Relaxed structures from a DFT study of the aqueous cleavage of the Hf-N bond of Hf(OH)3-NHHf(OH)3 (a cluster model of the oxidised surface of a nitride of Hf) by HCl; 3 further explicit waters, its parts already together

They can include metastable forms and fragments. Learned potentials proposed many of the starting structures.

The reactants' complex (1 Cl, 14 H, 2 Hf, 1 N and 9 O atoms, singlet), relaxed in B3LYP-D4 in a continuum of water:
27
pbc="F F F"
O 0.167 2.926 -0.756
Hf -0.138 1.258 -1.796
O 0.516 1.81 -3.593
O -2.076 1.002 -1.239
N 1.209 0.132 -0.469
Hf 0.317 -1.302 1.153
O -0.531 -2.197 2.732
O -0.631 -2.222 -0.409
O 2.027 -2.326 1.22
Cl -0.414 2.893 2.414
O -0.424 -0.863 -2.607
O -1.416 0.191 1.216
O 1.23 0.322 2.489
H 0.014 3.02 0.208
H 0.22 1.492 -4.457
H -2.674 0.426 -1.738
H 1.852 0.771 0.009
H -1.318 -1.989 3.252
H -1.483 -2.666 -0.287
H 2.865 -2.216 0.754
H 0.276 -1.227 -3.172
H -0.541 -1.503 -1.828
H 1.809 -0.489 -1.023
H -1.813 0.432 0.331
H -1.234 1.06 1.654
H 0.775 1.209 2.538
H 1.415 0.058 3.405

The products' complex (1 Cl, 14 H, 2 Hf, 1 N and 9 O atoms, singlet), relaxed in B3LYP-D4 in a continuum of water:
27
pbc="F F F"
O 0.333 1.441 3.827
Hf 0.377 0.538 2.037
O -1.232 -0.559 1.704
O -0.203 2.156 0.896
N 1.381 -1.252 3.239
Hf -0.919 -0.379 -2.489
O -1.006 -1.563 -0.829
O -0.369 -1.922 -3.659
O 1.13 0.169 -1.738
Cl -0.159 1.254 -4.334
O 1.901 0.141 0.728
O -2.865 -0.34 -2.978
O -1.441 1.43 -1.239
H 0.968 1.378 4.553
H -1.261 -0.965 0.798
H 0.353 2.938 0.767
H 1.502 -2.094 2.668
H -0.358 -2.271 -0.702
H -0.15 -1.887 -4.6
H 1.618 0.88 -2.18
H 2.669 -0.422 0.897
H 1.444 0.139 -0.769
H 0.816 -1.528 4.047
H -3.532 0.304 -2.705
H 2.309 -1.016 3.605
H -2.369 1.686 -1.136
H -0.94 1.745 -0.407

An intermediate (1 Cl, 14 H, 2 Hf, 1 N and 9 O atoms, singlet), relaxed in B3LYP-D4 in a continuum of water:
27
pbc="F F F"
O -1.618 1.476 -2.638
Hf -0.55 -0.149 -2.121
O -2.039 -1.453 -2.463
O 0.557 -0.521 -3.781
N -1.036 0.075 0.115
Hf 0.263 0.566 1.891
O -1.171 1.622 2.802
O 1.174 2.053 0.853
O 1.399 -1.043 1.228
Cl 1.841 0.708 3.907
O 0.786 -1.701 -1.151
O 1.172 1.296 -1.634
O -0.839 -1.168 2.974
H -1.318 2.393 -2.674
H -1.97 -2.404 -2.623
H 1.516 -0.615 -3.852
H -1.803 0.756 0.122
H -1.87 1.498 3.455
H 1.01 2.995 0.999
H 1.794 -1.724 1.787
H 1.563 -1.982 -1.658
H 1.094 -1.509 -0.191
H -1.49 -0.814 0.353
H 1.234 1.657 -0.694
H 2.065 1.01 -1.883
H -1.364 -0.997 3.773
H -0.402 -2.025 3.103

A reactant or product on its own (1 Cl, 3 H, 1 Hf and 3 O atoms, singlet), relaxed in B3LYP-D4 in a continuum of water:
8
pbc="F F F"
O -0.346 0.167 -1.856
Hf 0.275 -0.159 -0.022
O -1.001 -1.281 0.96
O 0.571 1.538 0.921
Cl 2.406 -1.348 -0.123
H -1.127 -0.181 -2.308
H -1.343 -1.174 1.859
H 0.564 2.439 0.569
